Relaxed structures from a DFT study of interstitial H in a stack of amorphous HfO2 between Ru(0001) electrodes

They can include metastable forms and reference structures, such as a clean host or a free molecule. Learned potentials proposed many of the starting structures, and made any amorphous part.

A periodic cell (HHf43O86Ru75), relaxed in r2SCAN:
205
Lattice="9.7515 0 0 0.3751 9.7442 0 0.8912 0.2495 27.3937" pbc="T T T"
Ru 9.414 0.314 0.013
Ru 2.267 0.948 0.025
Ru 7.52 2.277 0.029
Ru 5.719 4.164 0.013
Ru 8.262 4.794 0.046
Ru 9.023 7.382 0.007
Ru 0.356 2.819 0.09
Ru 3.78 0.483 2.026
Ru 6.39 1.138 2.02
Ru 4.519 3.091 2.019
Ru 2.656 5.063 1.975
Ru 5.265 5.719 1.997
Ru 7.891 6.338 2.034
Ru 0.78 6.979 2.009
Ru 3.409 7.636 1.99
Ru 6.034 8.29 1.988
Ru 8.641 8.931 2.043
Ru 1.533 9.583 2.039
Ru 9.025 1.777 2.105
Ru 1.896 2.436 2.119
Ru 7.156 3.725 2.118
Ru 9.787 4.4 2.094
Ru 9.392 0.261 4.201
Ru 2.287 0.912 4.192
Ru 4.903 1.574 4.173
Ru 7.52 2.2 4.192
Ru 0.395 2.877 4.193
Ru 3.023 3.567 4.172
Ru 5.627 4.208 4.154
Ru 8.286 4.841 4.181
Ru 1.177 5.495 4.182
Ru 3.769 6.13 4.175
Ru 6.393 6.787 4.176
Ru 9.039 7.435 4.186
Ru 1.907 8.071 4.192
Ru 4.529 8.724 4.17
Ru 7.145 9.372 4.176
Ru 3.758 0.48 6.34
Ru 6.394 1.154 6.331
Ru 9.014 1.791 6.339
Ru 1.891 2.438 6.281
Ru 4.509 3.121 6.311
Ru 7.117 3.737 6.266
Ru 9.772 4.403 6.315
Ru 7.912 6.32 6.298
Ru 3.395 7.648 6.333
Ru 6 8.308 6.325
Ru 1.512 9.591 6.342
Ru 2.65 5.046 6.358
Ru 5.27 5.703 6.352
Ru 0.776 7.002 6.36
Ru 8.636 8.943 6.361
Ru 0.442 2.873 8.329
Ru 8.249 4.785 8.32
Ru 2.284 0.93 8.417
Ru 4.922 1.662 8.357
Ru 7.47 2.271 8.358
Ru 3.032 3.497 8.36
Ru 5.63 4.181 8.365
Ru 6.449 6.811 8.396
Ru 8.991 7.405 8.403
Ru 1.899 8.108 8.401
Ru 4.484 8.721 8.435
Ru 7.057 9.46 8.402
Ru 9.396 0.26 8.461
Ru 1.151 5.502 8.455
Ru 3.758 6.129 8.471
O 1.711 2.394 10.053
O 7.751 7.178 10.231
O 8.702 3.476 10.448
O 6.427 0.437 10.485
O 9.337 0.307 10.746
O 1.226 5.342 10.666
Hf 8.887 5.51 10.88
O 3.641 5.982 10.915
Hf 5.598 6.384 10.856
Hf 2.023 7.315 11.011
Hf 4.461 0.239 11.167
Hf 2.857 3.891 11.225
Hf 9.827 2.164 11.33
Hf 8.173 8.93 11.271
O 4.043 2.162 11.595
O 6.898 5.102 11.567
O 9.751 7.383 11.836
O 5.912 8.137 11.756
O 3.007 9.035 11.755
O 1.339 3.303 12.402
O 9.06 4.997 12.922
O 3.685 4.226 13.018
O 2.241 6.995 13.191
O 7.856 9.365 13.244
O 4.753 0.296 13.255
O 9.318 1.791 13.376
O 5.463 6.141 13.505
O 6.353 3.021 13.603
Hf 7.117 4.839 13.602
Hf 4.503 2.372 13.749
Hf 9.975 6.59 13.841
Hf 6.165 8.135 13.825
Hf 2.738 9.193 13.848
O 2.407 1.468 13.927
O 7.82 6.894 14.194
Hf 1.022 2.879 14.441
Hf 3.574 5.829 14.415
O 10.499 8.714 14.414
O 1.56 4.984 14.538
O 4.232 8.009 14.63
Hf 8.538 0.54 14.8
O 4.377 4.207 15.415
O 9.281 3.931 15.558
O 4.462 1.508 15.684
O 6.889 4.903 15.711
H 5.919 4.723 15.82
O 6.41 8.557 15.845
O 9.664 6.595 15.898
O 10.055 1.439 15.992
O 2.669 9.361 15.954
O 7.42 1.541 16.12
O 2.687 6.502 16.277
O 2.081 3.176 16.389
O 8.901 8.915 16.421
Hf 4.647 9.371 16.519
Hf 1.082 5.042 16.622
Hf 1.118 8.263 16.628
Hf 7.456 6.916 16.724
Hf 4.126 3.046 17.047
Hf 8.031 3.366 17.053
O 5.575 6.454 17.484
O 6.058 3.386 17.779
Hf 7.525 0.206 17.908
Hf 1.045 1.859 17.896
O 5.548 0.552 17.986
O 8.006 5.292 17.978
O 10.05 3.825 18.099
O 1.113 6.534 18.119
O 3.077 1.628 18.249
O 3.913 8.551 18.156
O 1.05 9.527 18.228
O 3.75 4.61 18.293
Hf 3.288 6.662 18.437
O 7.623 7.997 18.422
O 8.534 1.901 18.466
Hf 5.953 5.082 18.939
Hf 4.416 0.75 19.695
Hf 9.578 5.407 19.759
O 4.439 6.164 20.085
O 2.427 7.517 20.084
O 8.613 9.688 20.05
O 7.293 6.068 20.221
O 1.622 4.812 20.292
Hf 1.025 8.941 20.25
O 10.435 1.518 20.376
O 8.46 3.86 20.41
O 9.52 7.361 20.447
O 5.614 8.744 20.411
O 6.181 1.444 20.658
O 5.579 4.037 20.674
Hf 7.494 8.014 20.708
Hf 8.329 1.924 20.821
O 3.254 9.695 20.777
O 3.636 2.413 20.881
Hf 3.321 4.535 21.217
Hf 4.058 7.773 21.38
Hf 2.043 1.423 22.04
Hf 6.995 4.992 21.979
O 5.947 6.857 22.205
O 1.271 9.266 22.233
Hf 5.336 2.394 22.269
O 8.878 5.61 22.431
O 3.025 6.193 22.4
O 7.315 2.99 22.48
O 8.889 1.243 22.746
O 2.081 3.423 22.671
O 7.766 8.555 22.731
O 4.821 4.233 22.937
O 3.993 1.111 23.009
O 4.093 8.305 23.378
Hf 9.465 9.081 23.594
O 10.397 7.336 23.972
O 1.727 1.266 24.135
O 6.977 5.325 24.104
Hf 6.208 7.452 24.147
Hf 2.664 6.854 24.26
Hf 8.013 2.204 24.375
O 9.387 3.653 24.435
Hf 9.144 5.758 24.379
O 6.003 2.339 24.47
Hf 1.673 3.242 24.666
Hf 3.89 9.93 24.746
Hf 5.359 4.282 24.962
O 4.611 6.284 25.043
O 1.594 5.315 25.058
O 8.493 0.402 25.202
O 7.99 7.365 25.171
O 5.689 9.092 25.245
O 3.566 3.498 25.294
O 2.564 8.547 25.362
Ru 5.817 1.865 27.33
Ru 1.966 5.663 27.304
Ru 4.67 6.351 27.272
Ru 7.384 7.013 27.277
Ru 5.457 9.003 27.316
Ru 8.107 9.679 27.316
Ru 3.833 3.722 27.371
Ru 2.776 8.358 27.374

A periodic cell (HHf43O86Ru75), relaxed in r2SCAN:
205
Lattice="9.7515 0 0 0.3751 9.7442 0 0.8912 0.2495 27.3937" pbc="T T T"
Ru 9.443 0.331 0.019
Ru 2.292 0.963 0.024
Ru 7.551 2.295 0.028
Ru 5.75 4.182 0.011
Ru 9.055 7.402 0.009
Ru 0.384 2.837 0.099
Ru 8.29 4.813 0.053
Ru 3.81 0.504 2.026
Ru 6.421 1.158 2.018
Ru 4.551 3.11 2.019
Ru 2.683 5.084 1.978
Ru 5.294 5.739 1.995
Ru 7.921 6.358 2.036
Ru 0.807 6.998 2.013
Ru 3.439 7.656 1.99
Ru 6.064 8.31 1.988
Ru 8.671 8.95 2.046
Ru 1.564 9.603 2.04
Ru 9.055 1.796 2.111
Ru 1.925 2.453 2.126
Ru 7.187 3.745 2.126
Ru 9.817 4.419 2.101
Ru 5.661 4.234 4.15
Ru 9.422 0.283 4.208
Ru 2.317 0.933 4.199
Ru 4.932 1.592 4.172
Ru 7.551 2.223 4.196
Ru 0.425 2.896 4.203
Ru 3.052 3.589 4.167
Ru 8.315 4.862 4.186
Ru 1.204 5.518 4.183
Ru 3.802 6.154 4.17
Ru 6.422 6.808 4.175
Ru 9.067 7.455 4.189
Ru 1.932 8.094 4.194
Ru 4.559 8.747 4.167
Ru 7.174 9.392 4.176
Ru 3.789 0.503 6.343
Ru 6.423 1.175 6.324
Ru 9.045 1.813 6.344
Ru 1.933 2.467 6.294
Ru 4.547 3.135 6.283
Ru 7.148 3.761 6.272
Ru 9.799 4.427 6.32
Ru 2.67 5.074 6.33
Ru 5.296 5.725 6.341
Ru 7.94 6.34 6.304
Ru 3.421 7.678 6.328
Ru 6.024 8.326 6.327
Ru 1.538 9.617 6.348
Ru 0.802 7.027 6.364
Ru 8.661 8.963 6.366
Ru 0.506 2.89 8.338
Ru 3.094 3.564 8.316
Ru 8.285 4.773 8.345
Ru 2.298 0.989 8.442
Ru 4.942 1.691 8.357
Ru 7.487 2.296 8.358
Ru 5.645 4.204 8.353
Ru 6.472 6.838 8.397
Ru 9.016 7.426 8.408
Ru 1.921 8.137 8.401
Ru 4.503 8.737 8.432
Ru 7.07 9.483 8.395
Ru 9.41 0.277 8.461
Ru 1.162 5.51 8.454
Ru 3.754 6.155 8.47
O 1.538 2.26 10.152
O 7.709 7.213 10.198
O 8.594 3.548 10.382
O 6.365 0.495 10.456
O 1.13 5.369 10.669
O 9.256 0.325 10.752
O 3.545 6.018 10.836
Hf 5.488 6.458 10.826
Hf 8.793 5.557 10.913
Hf 1.929 7.336 11.008
Hf 4.388 0.271 11.153
Hf 2.712 3.871 11.154
Hf 8.083 8.958 11.272
Hf 9.65 2.2 11.353
O 6.786 5.153 11.503
O 3.94 2.183 11.557
O 5.892 8.193 11.728
O 2.967 9.018 11.765
O 9.646 7.391 11.859
O 1.195 3.343 12.391
O 3.59 4.283 12.905
O 8.879 5.007 12.977
O 4.734 0.363 13.216
O 2.132 6.994 13.168
O 7.783 9.419 13.238
O 9.219 1.787 13.398
O 5.33 6.24 13.407
O 6.265 3.039 13.495
Hf 6.869 4.89 13.544
Hf 4.403 2.431 13.688
Hf 6.088 8.22 13.812
Hf 2.625 9.209 13.848
O 2.334 1.472 13.865
Hf 9.876 6.575 13.876
O 7.721 6.975 14.2
Hf 0.948 2.868 14.424
Hf 3.482 5.866 14.354
O 10.414 8.69 14.431
O 1.509 4.969 14.554
O 4.156 8.091 14.589
Hf 8.458 0.537 14.828
O 4.305 4.206 15.252
H 8.192 4.722 15.469
O 4.429 1.571 15.638
O 7.185 4.912 15.633
O 9.319 3.871 15.674
O 9.613 6.521 15.933
O 6.312 8.535 15.862
O 9.971 1.378 15.985
O 2.599 9.426 15.961
O 7.373 1.551 16.171
O 2.597 6.665 16.166
O 2.039 3.027 16.273
O 8.813 8.862 16.423
Hf 4.587 9.455 16.494
Hf 1.068 8.236 16.614
Hf 1.246 4.984 16.684
Hf 7.442 6.918 16.672
Hf 4.115 3.141 16.936
Hf 8.017 3.313 17.165
O 5.529 6.357 17.493
Hf 1.088 1.815 17.823
O 5.977 3.464 17.819
O 3.153 4.694 17.84
Hf 7.885 9.906 17.946
O 5.558 0.547 17.977
O 8.011 5.276 18.011
O 10.086 3.762 18.123
O 1.102 6.567 18.122
O 3.922 8.596 18.137
O 3.123 1.649 18.196
O 1.027 9.514 18.225
Hf 3.299 6.697 18.376
O 7.587 7.953 18.437
O 8.491 1.875 18.531
Hf 6.089 5.138 19.003
Hf 4.418 0.741 19.67
Hf 9.618 5.409 19.753
O 4.395 6.033 19.982
O 2.468 7.504 20.067
O 8.63 9.659 20.067
O 1.63 4.794 20.331
O 7.386 6.064 20.282
Hf 1.054 8.925 20.253
O 10.443 1.482 20.413
O 8.496 3.854 20.432
O 5.62 8.702 20.385
O 9.553 7.351 20.476
O 6.191 1.411 20.65
O 5.635 4.037 20.687
Hf 7.515 8.022 20.721
Hf 8.36 1.909 20.83
O 3.274 9.675 20.781
O 3.651 2.406 20.867
Hf 3.3 4.502 21.284
Hf 4.082 7.734 21.365
Hf 7.053 4.963 22.019
Hf 2.058 1.391 22.054
O 5.935 6.807 22.187
O 1.285 9.231 22.246
Hf 5.359 2.375 22.256
O 3.037 6.186 22.404
O 7.335 2.961 22.494
O 8.917 5.597 22.492
O 2.084 3.394 22.687
O 7.749 8.534 22.738
O 8.897 1.212 22.763
O 4.013 1.104 23.003
O 4.818 4.197 22.951
O 4.111 8.299 23.35
Hf 9.463 9.052 23.597
O 10.411 7.335 24.037
O 1.748 1.242 24.145
O 6.984 5.304 24.121
Hf 6.212 7.429 24.134
Hf 2.68 6.852 24.269
Hf 8.023 2.173 24.399
Hf 9.166 5.742 24.437
O 6.015 2.316 24.484
O 9.396 3.624 24.46
Hf 1.677 3.214 24.692
Hf 3.928 9.929 24.746
Hf 5.364 4.258 24.97
O 4.62 6.27 25.038
O 1.625 5.294 25.051
O 8.502 0.365 25.209
O 7.986 7.355 25.167
O 5.708 9.066 25.239
O 3.577 3.464 25.309
O 2.621 8.539 25.367
Ru 5.851 1.881 27.328
Ru 1.994 5.675 27.305
Ru 4.696 6.36 27.272
Ru 7.413 7.032 27.277
Ru 5.488 9.017 27.316
Ru 8.14 9.696 27.315
Ru 3.862 3.739 27.379
Ru 2.806 8.373 27.379

A periodic cell (Hf43O86Ru75), relaxed in r2SCAN:
204
Lattice="9.7515 0 0 0.3751 9.7442 0 0.8912 0.2495 27.3937" pbc="T T T"
Ru 9.416 0.286 0.026
Ru 2.261 0.922 0.05
Ru 7.516 2.243 0.038
Ru 5.706 4.13 0.015
Ru 9.026 7.357 0.01
Ru 1.89 8.086 0.001
Ru 0.357 2.791 0.116
Ru 8.258 4.765 0.065
Ru 3.779 0.449 2.045
Ru 6.39 1.105 2.024
Ru 4.519 3.063 2.029
Ru 2.653 5.032 1.989
Ru 5.263 5.683 2.01
Ru 7.888 6.307 2.042
Ru 0.777 6.946 2.022
Ru 3.409 7.602 2.004
Ru 6.033 8.26 1.997
Ru 9.019 1.746 2.119
Ru 1.895 2.407 2.137
Ru 7.15 3.695 2.124
Ru 9.782 4.37 2.116
Ru 8.637 8.897 2.051
Ru 1.529 9.55 2.056
Ru 9.386 0.226 4.208
Ru 2.286 0.876 4.198
Ru 4.902 1.541 4.183
Ru 7.513 2.172 4.205
Ru 0.39 2.846 4.205
Ru 3.024 3.537 4.187
Ru 5.627 4.173 4.17
Ru 8.278 4.806 4.201
Ru 1.177 5.462 4.194
Ru 3.77 6.093 4.188
Ru 6.392 6.75 4.188
Ru 9.033 7.399 4.199
Ru 1.903 8.034 4.203
Ru 4.529 8.689 4.182
Ru 7.142 9.335 4.185
Ru 3.757 0.444 6.346
Ru 6.39 1.11 6.335
Ru 9.01 1.754 6.34
Ru 1.892 2.4 6.275
Ru 4.514 3.088 6.325
Ru 7.111 3.706 6.301
Ru 9.771 4.375 6.329
Ru 7.905 6.287 6.321
Ru 3.396 7.61 6.34
Ru 6.001 8.259 6.339
Ru 1.509 9.553 6.343
Ru 2.651 5.015 6.379
Ru 5.274 5.668 6.377
Ru 0.769 6.966 6.365
Ru 8.634 8.902 6.368
Ru 0.446 2.846 8.313
Ru 2.281 0.883 8.415
Ru 4.924 1.612 8.363
Ru 7.447 2.22 8.357
Ru 3.023 3.449 8.373
Ru 5.631 4.146 8.387
Ru 8.269 4.698 8.372
Ru 6.437 6.76 8.434
Ru 8.985 7.369 8.416
Ru 1.898 8.079 8.398
Ru 4.482 8.697 8.422
Ru 7.055 9.412 8.407
Ru 9.397 0.223 8.456
Ru 1.155 5.48 8.458
Ru 3.773 6.1 8.495
O 1.745 2.397 9.996
O 7.732 7.157 10.26
O 8.745 3.538 10.391
O 6.429 0.44 10.459
O 1.238 5.375 10.643
O 9.332 0.318 10.677
O 3.663 6.025 10.84
Hf 8.896 5.543 10.964
Hf 5.655 6.325 11.002
Hf 2.036 7.347 11.019
Hf 4.478 0.288 11.23
Hf 2.854 3.946 11.177
Hf 9.847 2.172 11.275
Hf 8.187 8.935 11.262
O 4.042 2.215 11.57
O 6.989 5.096 11.714
O 9.774 7.429 11.828
O 5.912 8.149 11.756
O 3.022 9.071 11.751
O 1.342 3.329 12.355
O 3.727 4.345 12.899
O 9.17 5.06 12.935
O 4.833 0.388 13.238
O 9.361 1.695 13.249
O 2.262 6.972 13.154
O 7.86 9.378 13.214
O 5.523 6.18 13.51
O 6.351 3.043 13.645
Hf 4.481 2.48 13.736
Hf 7.285 4.77 13.849
Hf 6.197 8.161 13.823
O 2.399 1.518 13.875
Hf 10.022 6.624 13.902
Hf 2.697 9.267 13.853
O 7.891 6.96 14.232
Hf 3.647 5.894 14.35
Hf 0.952 2.917 14.39
O 10.507 8.711 14.407
O 4.241 8.117 14.544
O 1.55 4.986 14.601
Hf 8.503 0.601 14.777
O 8.877 3.713 15.122
O 4.222 4.154 15.273
O 4.449 1.561 15.673
O 6.928 5.113 15.814
O 9.993 1.44 15.929
O 6.37 8.49 15.865
O 2.666 9.456 15.941
O 9.697 6.52 15.967
O 7.359 1.545 16.12
O 2.728 6.739 16.155
O 1.985 3.078 16.277
O 8.879 8.922 16.358
Hf 4.649 9.437 16.475
Hf 7.558 6.919 16.627
Hf 1.127 8.299 16.619
Hf 1.455 5.089 16.692
Hf 7.924 3.504 16.901
Hf 4.094 3.113 16.979
O 5.417 6.493 17.697
Hf 0.99 1.924 17.809
O 5.942 3.51 17.794
O 3.173 4.75 17.847
Hf 7.541 0.263 17.867
O 9.959 3.932 17.868
O 5.561 0.584 17.96
O 7.972 5.357 18.045
O 1.189 6.694 18.101
O 3.044 1.75 18.242
O 3.89 8.758 18.177
O 1.017 9.608 18.192
O 8.494 2.01 18.429
Hf 3.422 6.778 18.398
O 7.64 8.04 18.4
Hf 6.074 5.155 19.035
Hf 4.361 0.725 19.628
Hf 9.557 5.5 19.645
O 8.664 9.747 20.005
O 4.334 5.961 20.073
O 2.504 7.546 20.073
O 1.547 4.796 20.236
Hf 1.081 8.968 20.21
O 7.374 6.15 20.306
O 10.427 1.543 20.395
O 9.562 7.406 20.441
O 5.566 8.662 20.369
O 8.569 3.941 20.457
O 6.15 1.375 20.629
Hf 7.523 8.14 20.609
O 5.767 4.016 20.69
Hf 8.352 1.989 20.767
O 3.246 9.708 20.802
O 3.615 2.472 20.854
Hf 3.136 4.533 21.297
Hf 4.064 7.719 21.414
Hf 7.081 5.019 22.027
Hf 2.023 1.412 22.051
Hf 5.329 2.417 22.189
O 1.245 9.245 22.221
O 5.831 6.753 22.253
O 2.906 6.222 22.438
O 7.316 2.997 22.469
O 8.915 5.658 22.582
O 8.867 1.246 22.715
O 1.96 3.415 22.685
O 7.715 8.519 22.683
O 4.704 4.201 22.935
O 3.975 1.145 22.982
O 4.077 8.32 23.385
Hf 9.413 9.074 23.536
O 1.714 1.251 24.144
O 6.932 5.276 24.146
Hf 6.134 7.41 24.153
O 10.346 7.408 24.187
Hf 7.972 2.181 24.337
Hf 2.612 6.891 24.308
O 5.966 2.319 24.433
O 9.329 3.631 24.535
Hf 9.11 5.764 24.509
Hf 3.552 0.234 24.733
Hf 1.613 3.216 24.696
Hf 5.28 4.235 24.917
O 1.595 5.294 25.067
O 4.556 6.257 25.056
O 8.435 0.378 25.156
O 7.883 7.332 25.218
O 3.52 3.393 25.323
O 5.673 9.073 25.261
O 2.632 8.584 25.402
Ru 5.818 1.837 27.347
Ru 1.962 5.629 27.311
Ru 4.662 6.316 27.283
Ru 7.373 6.985 27.295
Ru 5.453 8.974 27.331
Ru 8.103 9.647 27.314
Ru 3.834 3.69 27.389

A periodic cell (HHf43O86Ru75), relaxed in HSE06:
205
Lattice="9.7515 0 0 0.3751 9.7442 0 0.8912 0.2495 27.3937" pbc="T T T"
Ru 4.938 1.589 0.007
Ru 2.935 3.431 0.035
Ru 1.9 8.092 0.05
Ru 9.421 0.291 0.084
Ru 2.27 0.91 0.097
Ru 7.511 2.241 0.083
Ru 5.721 4.118 0.06
Ru 8.259 4.76 0.115
Ru 9.025 7.343 0.062
Ru 0.358 2.79 0.164
Ru 6.401 1.112 2.047
Ru 4.524 3.061 2.046
Ru 2.661 5.026 2.008
Ru 5.273 5.683 2.029
Ru 0.786 6.944 2.047
Ru 3.414 7.597 2.029
Ru 6.037 8.256 2.029
Ru 3.787 0.445 2.065
Ru 9.02 1.748 2.147
Ru 9.786 4.365 2.144
Ru 7.894 6.3 2.063
Ru 8.643 8.889 2.076
Ru 1.542 9.548 2.08
Ru 1.901 2.4 2.164
Ru 7.165 3.681 2.172
Ru 9.392 0.22 4.2
Ru 2.309 0.857 4.191
Ru 4.909 1.532 4.185
Ru 7.524 2.164 4.21
Ru 0.389 2.845 4.2
Ru 3.039 3.546 4.185
Ru 5.625 4.177 4.159
Ru 8.288 4.803 4.202
Ru 1.199 5.46 4.183
Ru 3.781 6.075 4.189
Ru 6.399 6.743 4.185
Ru 9.046 7.394 4.2
Ru 1.901 8.033 4.209
Ru 4.534 8.695 4.178
Ru 7.145 9.331 4.176
Ru 1.909 2.388 6.225
Ru 3.76 0.431 6.33
Ru 6.397 1.103 6.306
Ru 9.025 1.744 6.306
Ru 4.522 3.095 6.319
Ru 7.105 3.714 6.293
Ru 9.778 4.379 6.314
Ru 5.286 5.661 6.35
Ru 7.918 6.279 6.278
Ru 0.777 6.963 6.338
Ru 3.406 7.606 6.316
Ru 5.999 8.251 6.313
Ru 8.641 8.902 6.341
Ru 1.513 9.546 6.319
Ru 2.658 5.005 6.36
Ru 0.483 2.843 8.242
Ru 4.957 1.632 8.322
Ru 7.423 2.222 8.292
Ru 3.007 3.422 8.342
Ru 5.642 4.121 8.341
Ru 1.906 8.071 8.345
Ru 9.414 0.215 8.418
Ru 2.268 0.886 8.355
Ru 8.299 4.621 8.369
Ru 1.171 5.473 8.412
Ru 6.48 6.785 8.396
Ru 8.989 7.396 8.379
Ru 4.49 8.667 8.384
Ru 7.043 9.41 8.353
Ru 3.763 6.104 8.451
O 1.73 2.454 9.934
O 7.745 7.198 10.155
O 8.699 3.609 10.346
O 6.394 0.428 10.404
O 1.232 5.394 10.602
O 9.314 0.354 10.652
O 3.651 6.017 10.815
Hf 5.626 6.37 10.836
Hf 8.897 5.596 10.891
Hf 2.023 7.358 10.954
Hf 2.841 3.947 11.149
Hf 4.448 0.264 11.161
Hf 9.809 2.22 11.192
Hf 8.176 8.956 11.198
O 4.014 2.202 11.544
O 6.963 5.199 11.669
O 5.896 8.133 11.73
O 2.999 9.07 11.737
O 9.747 7.445 11.8
O 1.308 3.324 12.307
O 3.664 4.309 12.93
O 9.146 5.077 12.88
O 2.22 6.996 13.131
O 4.806 0.383 13.196
O 9.302 1.743 13.224
O 7.849 9.348 13.188
O 6.31 3.083 13.601
O 5.513 6.167 13.576
Hf 4.458 2.441 13.684
Hf 7.253 4.804 13.719
Hf 6.174 8.145 13.797
Hf 2.68 9.277 13.82
O 2.365 1.535 13.852
Hf 9.995 6.63 13.877
Hf 0.913 2.937 14.344
Hf 3.6 5.915 14.314
O 7.872 6.924 14.266
O 10.484 8.729 14.403
O 4.217 8.129 14.513
O 1.521 4.998 14.581
Hf 8.502 0.577 14.736
O 8.842 3.822 15.148
O 4.287 4.275 15.355
O 4.428 1.588 15.647
O 6.769 5.079 15.775
O 9.96 1.491 15.886
H 5.803 4.938 15.879
O 6.344 8.478 15.852
O 2.651 9.476 15.921
O 9.698 6.544 15.966
O 7.359 1.522 16.099
O 2.703 6.742 16.132
O 1.995 3.087 16.236
O 8.872 8.917 16.366
Hf 4.633 9.448 16.47
Hf 1.144 8.287 16.618
Hf 1.442 5.093 16.68
Hf 7.588 6.982 16.661
Hf 7.961 3.434 16.922
Hf 4.069 3.108 16.985
O 5.415 6.441 17.692
Hf 1.003 1.907 17.76
O 5.951 3.508 17.77
Hf 7.532 0.261 17.873
O 9.977 3.909 17.865
O 3.142 4.74 17.85
O 5.548 0.584 17.961
O 7.97 5.343 17.979
O 1.201 6.679 18.101
O 3.879 8.718 18.136
O 3.047 1.743 18.239
O 1.027 9.606 18.188
O 8.536 1.983 18.38
Hf 3.426 6.75 18.424
O 7.636 8.033 18.385
Hf 6.093 5.135 19.06
Hf 4.383 0.73 19.667
Hf 9.565 5.486 19.658
O 8.632 9.755 20.006
O 4.347 5.944 20.093
O 2.523 7.556 20.091
Hf 1.093 8.977 20.229
O 1.541 4.813 20.279
O 7.397 6.135 20.3
O 8.575 3.912 20.438
O 9.558 7.416 20.418
O 5.577 8.659 20.369
O 10.419 1.508 20.452
O 6.141 1.372 20.667
O 5.808 3.999 20.698
Hf 7.531 8.123 20.676
Hf 8.371 1.972 20.836
O 3.27 9.71 20.829
O 3.627 2.471 20.893
Hf 3.111 4.524 21.37
Hf 4.081 7.715 21.446
Hf 2.046 1.406 22.105
Hf 7.08 5.015 22.055
Hf 5.338 2.419 22.238
O 1.259 9.236 22.24
O 5.888 6.801 22.263
O 7.334 2.991 22.502
O 2.929 6.225 22.476
O 8.902 5.661 22.601
O 1.982 3.402 22.734
O 7.771 8.537 22.696
O 8.884 1.248 22.765
O 3.988 1.139 23.032
O 4.749 4.215 22.951
O 4.083 8.305 23.421
Hf 9.45 9.077 23.582
O 1.729 1.245 24.184
O 6.934 5.282 24.164
Hf 6.136 7.397 24.215
O 10.359 7.389 24.21
Hf 7.988 2.179 24.404
Hf 2.627 6.878 24.367
O 5.984 2.329 24.462
O 9.352 3.632 24.538
Hf 9.115 5.754 24.539
Hf 1.624 3.205 24.792
Hf 3.928 9.959 24.79
Hf 5.311 4.234 24.976
O 1.598 5.291 25.119
O 4.577 6.254 25.11
O 8.441 0.365 25.195
O 7.888 7.314 25.261
O 5.669 9.054 25.314
O 3.541 3.435 25.363
O 2.639 8.564 25.454
Ru 1.964 5.615 27.343
Ru 4.667 6.314 27.326
Ru 7.388 6.985 27.341
Ru 5.454 8.969 27.379
Ru 8.117 9.654 27.364
